Relaxed structures: I41/amd ScVO4(100) on P42/mnm SnO2(110)

1 cell of ScVO4(100) on 2 of SnO2(110), with [001] along [001]; the film is strained by +4.8% and −0.8% in the plane and −1.4% along its normal. The learned potential PET-MAD placed the film on the substrate, for up to three pairs of terminations. DFT then relaxed up to 6 Å on each side of the interface, with the rest of the substrate held and the rest of the film rigid, and the same atoms of each slab alone.

The interface (96 O, 12 Sc, 24 Sn and 12 V atoms), relaxed in r2SCAN+rVV10:
144
Lattice="6.4097 0 0 0 6.7203 0 0 0 53.76" pbc="T T F"
O 3.204 0 7.23
O 6.409 0 7.23
O 1.602 2.111 8.403
O 4.807 2.111 8.403
O 1.602 4.6 8.4
O 4.806 4.6 8.4
Sn 1.602 6.716 8.395
Sn 4.807 6.716 8.395
Sn 3.204 3.356 8.665
Sn 6.409 3.356 8.665
O 0.001 6.716 9.842
O 3.206 6.716 9.842
O -0.001 3.359 10.658
O 3.204 3.359 10.658
O 1.603 1.313 11.936
O 4.807 1.313 11.936
O 1.602 5.403 11.937
O 4.807 5.403 11.937
Sn 0 6.718 11.889
Sn 3.205 6.718 11.889
Sn 1.602 3.358 11.978
Sn 4.807 3.358 11.978
O 0 3.36 13.235
O 3.205 3.36 13.235
O 0 0 13.983
O 3.205 0 13.983
Sn 1.602 0 15.289
Sn 4.807 0 15.289
O 1.602 2.054 15.289
O 4.807 2.054 15.289
Sn 0 3.36 15.289
Sn 3.205 3.36 15.289
O 1.602 4.666 15.289
O 4.807 4.666 15.289
O 0 0 16.595
O 3.205 0 16.595
O 0 3.36 17.343
O 3.205 3.36 17.343
Sn 0 0 18.649
Sn 3.205 0 18.649
O 1.602 1.306 18.649
O 4.807 1.306 18.649
Sn 1.602 3.36 18.649
Sn 4.807 3.36 18.649
O 1.602 5.414 18.649
O 4.807 5.414 18.649
O 0 3.36 19.955
O 3.205 3.36 19.955
O 0 0 20.703
O 3.205 0 20.703
Sn 1.614 0.001 22.008
Sn 4.796 0.001 21.995
O 1.604 2.055 22.009
O 4.806 2.055 22.001
Sn 3.206 3.365 22.01
Sn 6.409 3.357 22.005
O 1.597 4.667 22.01
O 4.813 4.668 22.001
O 6.4 0.019 23.279
O 3.214 6.707 23.335
O 3.218 3.382 24.048
O 6.403 3.343 24.063
Sn 0.001 0.035 25.284
O 1.623 1.312 25.338
O 1.572 5.431 25.325
O 4.783 1.293 25.419
Sn 1.606 3.374 25.367
Sn 4.817 3.358 25.38
O 4.834 5.434 25.427
Sn 3.192 6.692 25.435
O 3.208 3.421 26.616
O 0.02 3.342 26.689
O 0.074 0.185 27.354
O 3.081 6.602 27.566
O 1.403 4.724 28.447
V 1.389 0.212 28.469
O 1.81 1.833 28.581
O 4.918 2.29 28.589
Sc 3.237 3.529 28.624
V 6.314 3.721 28.646
Sc 4.795 0.308 28.715
O 5.005 4.831 28.706
O 0.312 0.088 29.866
O 0.312 3.321 30.223
O 3.745 0.096 30.492
O 3.208 3.469 30.708
V 2.809 0.076 31.936
Sc 6.167 0.058 31.948
O 1.668 1.353 32.014
O 5.375 2.028 32.025
Sc 1.34 3.432 31.99
V 4.413 3.423 31.962
O 5.433 4.787 32.022
O 1.668 5.511 31.983
O 3.899 0.062 33.239
O 3.254 3.418 33.239
O 0.05 0.059 33.982
O 0.693 3.421 33.981
V 1.173 0.06 35.282
Sc 4.383 0.059 35.282
O 2.3 1.348 35.284
O 4.858 2.131 35.283
Sc 2.769 3.421 35.282
V 5.979 3.421 35.282
O 4.849 4.706 35.281
O 2.298 5.493 35.279
O 0.05 0.058 36.581
O 0.694 3.422 36.581
O 3.898 0.061 37.323
O 3.255 3.42 37.324
V 2.774 0.061 38.623
Sc 5.973 0.06 38.624
O 1.644 1.346 38.623
O 5.503 2.133 38.621
Sc 1.179 3.42 38.623
V 4.378 3.421 38.623
O 5.505 4.708 38.626
O 1.653 5.491 38.624
O 3.899 0.062 39.923
O 3.254 3.418 39.923
O 0.05 0.059 40.665
O 0.693 3.421 40.665
V 1.171 0.06 41.958
Sc 4.374 0.057 41.962
O 2.274 1.364 41.958
O 4.882 2.116 41.956
Sc 2.792 3.421 41.968
V 5.986 3.419 41.958
O 4.875 4.719 41.956
O 2.277 5.478 41.955
O 0.04 0.055 43.249
O 0.706 3.421 43.251
O 3.885 0.061 43.992
O 3.275 3.415 43.998
Sc 5.683 0.068 45.162
Sc 1.464 3.407 45.162
V 2.743 0.054 45.361
O 1.64 1.368 45.436
O 5.518 2.109 45.44
V 4.415 3.424 45.368
O 5.5 4.751 45.447
O 1.667 5.442 45.439
O 3.932 0.07 46.51
O 3.226 3.407 46.514

The strained slab of I41/amd ScVO4(100) alone (48 O, 12 Sc and 12 V atoms), relaxed in r2SCAN+rVV10:
72
Lattice="6.4097 0 0 0 6.7203 0 0 0 33.6" pbc="T T F"
O 0.704 3.534 7.238
O 0.017 6.678 7.236
O 2.169 1.509 8.315
O 4.965 1.982 8.319
O 4.74 4.621 8.34
O 2.392 5.59 8.336
V 1.189 0.11 8.393
V 5.943 3.381 8.397
Sc 2.465 3.536 8.581
Sc 4.666 6.675 8.58
O 0.062 0.006 9.765
O 0.662 3.486 9.768
O 3.903 0.073 10.497
O 3.228 3.419 10.498
V 2.771 0.064 11.788
Sc 5.96 0.076 11.787
O 1.656 1.364 11.788
O 5.473 2.128 11.789
Sc 1.178 3.418 11.789
V 4.362 3.43 11.789
O 5.447 4.745 11.801
O 1.684 5.47 11.802
O 3.887 0.069 13.085
O 3.243 3.425 13.085
O 0.038 0.067 13.827
O 0.682 3.429 13.827
V 1.162 0.068 15.127
Sc 4.372 0.067 15.127
O 2.288 1.356 15.13
O 4.847 2.139 15.128
Sc 2.757 3.428 15.127
V 5.968 3.429 15.127
O 4.838 4.713 15.127
O 2.287 5.5 15.125
O 0.038 0.065 16.427
O 0.682 3.429 16.426
O 3.886 0.068 17.169
O 3.243 3.427 17.169
V 2.763 0.068 18.469
Sc 5.962 0.068 18.469
O 1.633 1.353 18.468
O 5.492 2.14 18.466
Sc 1.167 3.427 18.469
V 4.367 3.428 18.469
O 5.493 4.716 18.472
O 1.642 5.499 18.47
O 3.887 0.069 19.768
O 3.243 3.425 19.769
O 0.038 0.067 20.511
O 0.682 3.429 20.511
V 1.159 0.068 21.803
Sc 4.363 0.065 21.808
O 2.263 1.371 21.804
O 4.87 2.124 21.801
Sc 2.781 3.429 21.814
V 5.975 3.426 21.803
O 4.863 4.726 21.801
O 2.266 5.486 21.801
O 0.029 0.062 23.095
O 0.695 3.429 23.096
O 3.874 0.068 23.838
O 3.264 3.422 23.843
Sc 5.672 0.075 25.008
Sc 1.452 3.415 25.007
V 2.731 0.061 25.207
V 4.404 3.431 25.214
O 1.629 1.375 25.282
O 5.506 2.116 25.286
O 5.489 4.759 25.293
O 1.656 5.449 25.284
O 3.921 0.078 26.355
O 3.214 3.414 26.36
